Relaxed crystal structures

Cs2WF6 (P-3m1), relaxed in r2SCAN+U:
{"group": "P-3m1", "cell": {"a": 6.293, "c": 5.027}, "sites": [["Cs", "2d", "1/3", "2/3", 0.2975], ["W", "1a", 0, 0, 0], ["F", "6i", 0.1499, 0.8501, 0.7765]]}

AgWF8 (P4/nmm), relaxed in r2SCAN+U:
{"group": "P4/nmm", "origin": 2, "cell": {"a": 5.784, "c": 13.361}, "sites": [["Ag", "2c", 0.25, 0.25, 0.0001], ["W", "2c", 0.25, 0.25, 0.3498], ["F", "4d", 0, 0, 0], ["F", "2c", 0.25, 0.25, 0.2118], ["F", "2c", 0.25, 0.25, 0.4874], ["F", "8j", 0.4748, 0.4748, 0.3498]]}

LiWF4 (P2/c), relaxed in r2SCAN+U:
{"group": "P2/c", "cell": {"a": 4.618, "b": 5.762, "c": 5.28, "beta": 90.51}, "sites": [["W", "2e", 0, 0.1515, 0.25], ["Li", "2f", 0.5, 0.6151, 0.25], ["F", "4g", 0.2449, 0.8763, 0.4168], ["F", "4g", 0.2652, 0.3837, 0.4247]]}

AgWF8 (P21/m), relaxed in r2SCAN+U:
{"group": "P2_1/m", "cell": {"a": 8.251, "b": 7.536, "c": 5.814, "beta": 116.58}, "sites": [["Ag", "2a", 0, 0, 0], ["W", "2e", 0.2834, 0.25, 0.6239], ["F", "2e", 0.9124, 0.25, 0.8831], ["F", "2e", 0.0272, 0.25, 0.4202], ["F", "4f", 0.2455, 0.087, 0.3434], ["F", "4f", 0.2132, 0.0886, 0.8095], ["F", "4f", 0.479, 0.0966, 0.7593]]}

AgWF8 (P21/m), relaxed in r2SCAN+U:
{"group": "P2_1/m", "cell": {"a": 5.637, "b": 7.56, "c": 6.448, "beta": 97.93}, "sites": [["Ag", "2a", 0, 0, 0], ["W", "2e", 0.3718, 0.25, 0.6839], ["F", "2e", 0.2062, 0.25, 0.4166], ["F", "2e", 0.3512, 0.25, 0.9755], ["F", "2e", 0.6247, 0.25, 0.5281], ["F", "2e", 0.8656, 0.25, 0.0251], ["F", "4f", 0.1012, 0.0842, 0.7042], ["F", "4f", 0.4743, 0.5385, 0.2376]]}

AgWF8 (P21), relaxed in r2SCAN+U:
{"group": "P2_1", "cell": {"a": 7.768, "b": 5.733, "c": 7.412, "beta": 121.16}, "sites": [["Ag", "2a", 0.1844, 0, 0.0171], ["W", "2a", 0.6853, 0.3381, 0.3541], ["F", "2a", 0.0201, 0.23, 0.0747], ["F", "2a", 0.3988, 0.3089, 0.154], ["F", "2a", 0.6641, 0.2613, 0.0742], ["F", "2a", 0.5742, 0.5417, 0.4625], ["F", "2a", 0.6494, 1.0197, 0.3369], ["F", "2a", 0.9511, 0.3191, 0.4225], ["F", "2a", 0.7045, 0.6215, 0.2413], ["F", "2a", 0.8205, 0.2667, 0.6431]]}

AgWF8 (P21/m), relaxed in r2SCAN+U:
{"group": "P2_1/m", "cell": {"a": 5.559, "b": 7.665, "c": 7.359, "beta": 118.04}, "sites": [["Ag", "2a", 0, 0, 0], ["W", "2e", 0.2372, 0.25, 0.6858], ["F", "2e", 0.9389, 0.25, 0.4298], ["F", "2e", 0.3538, 0.25, 0.9731], ["F", "2e", 0.4059, 0.25, 0.5199], ["F", "2e", 0.8976, 0.25, 0.0323], ["F", "4f", 0.9768, 0.0839, 0.7117], ["F", "4f", 0.4343, 0.0436, 0.7616]]}

WF3 (Pm-3m), relaxed in PBE0:
{"group": "Pm-3m", "cell": {"a": 4.1}, "sites": [["W", "1a", 0, 0, 0], ["F", "3d", 0.5, 0, 0]]}
